Relaxed structures: P6422 TaSi2(10-10) on I-43m Li3NbO4(110)

3 cells of TaSi2(10-10) on 2 of Li3NbO4(110), with [1-21-3] along [001]; the film is strained by +4.2% and +1.2% in the plane and −1.0% along its normal. The learned potential PET-MAD placed the film on the substrate, for up to three pairs of terminations. DFT then relaxed up to 6 Å on each side of the interface, with the rest of the substrate held and the rest of the film rigid, and the same atoms of each slab alone.

The strained slab of P6422 TaSi2(10-10) alone (54 Si and 27 Ta atoms), relaxed in r2SCAN+rVV10:
81
Lattice="4.8263 6.8254 0 -9.6526 6.8254 0 0 0 24" pbc="T T F"
Si -1.136 2.664 6.48
Si -4.577 4.288 6.48
Si 1.858 6.563 6.48
Si -2.745 7.214 6.48
Si -6.186 8.838 6.48
Si -4.354 11.765 6.48
Si 0.36 4.614 6.94
Si -7.684 6.89 6.94
Si -1.249 9.165 6.94
Ta 2.888 4.283 7.572
Ta -2.168 4.944 7.572
Ta -5.156 6.559 7.572
Ta 4.267 7.219 7.572
Ta 1.279 8.834 7.572
Ta -3.777 9.494 7.572
Si 1.163 2.34 8.285
Si -0.446 6.89 8.285
Si -2.054 11.44 8.285
Si -1.362 2.668 8.98
Si -4.355 4.286 8.979
Si 2.08 6.561 8.979
Si -2.97 7.218 8.98
Si -5.964 8.836 8.979
Si -4.579 11.768 8.98
Ta 0.359 4.615 9.648
Ta -7.684 6.89 9.648
Ta -1.249 9.165 9.648
Si -0.59 0.494 10.257
Si 2.917 4.187 10.257
Si -2.199 5.044 10.257
Si -5.127 6.462 10.257
Si 1.308 8.737 10.257
Si -3.808 9.595 10.257
Si 1.163 2.34 10.917
Si -0.446 6.89 10.917
Si -2.055 11.441 10.917
Ta -1.375 2.722 11.658
Ta -4.343 4.234 11.656
Ta 2.092 6.51 11.656
Ta -2.984 7.272 11.658
Ta -5.952 8.785 11.656
Ta -4.593 11.823 11.658
Si 0.361 4.615 12.404
Si -7.682 6.891 12.404
Si -1.247 9.166 12.404
Si 2.887 4.297 13.037
Si -2.166 4.934 13.037
Si -5.157 6.572 13.037
Si 4.269 7.209 13.037
Si 1.278 8.847 13.037
Si -3.774 9.484 13.037
Ta 1.163 2.34 13.671
Ta -0.446 6.891 13.671
Ta -2.055 11.441 13.671
Si -1.408 2.756 14.346
Si -4.309 4.194 14.346
Si 2.126 6.469 14.346
Si -3.017 7.306 14.346
Si -5.918 8.745 14.346
Si -4.626 11.856 14.346
Si 0.359 4.614 14.888
Si -7.684 6.889 14.888
Si -1.249 9.164 14.888
Ta -0.567 0.442 15.728
Ta 2.891 4.235 15.73
Ta -2.175 4.992 15.728
Ta -5.152 6.511 15.73
Ta 1.283 8.786 15.73
Ta -3.784 9.542 15.728
Si 1.165 2.334 16.487
Si -0.444 6.884 16.487
Si -2.053 11.434 16.487
Si -1.398 2.815 17.061
Si -4.293 4.138 17.073
Si 2.142 6.413 17.073
Si -3.007 7.365 17.061
Si -5.901 8.688 17.073
Si -4.616 11.915 17.061
Ta 0.369 4.615 17.44
Ta -7.675 6.891 17.44
Ta -1.24 9.166 17.44
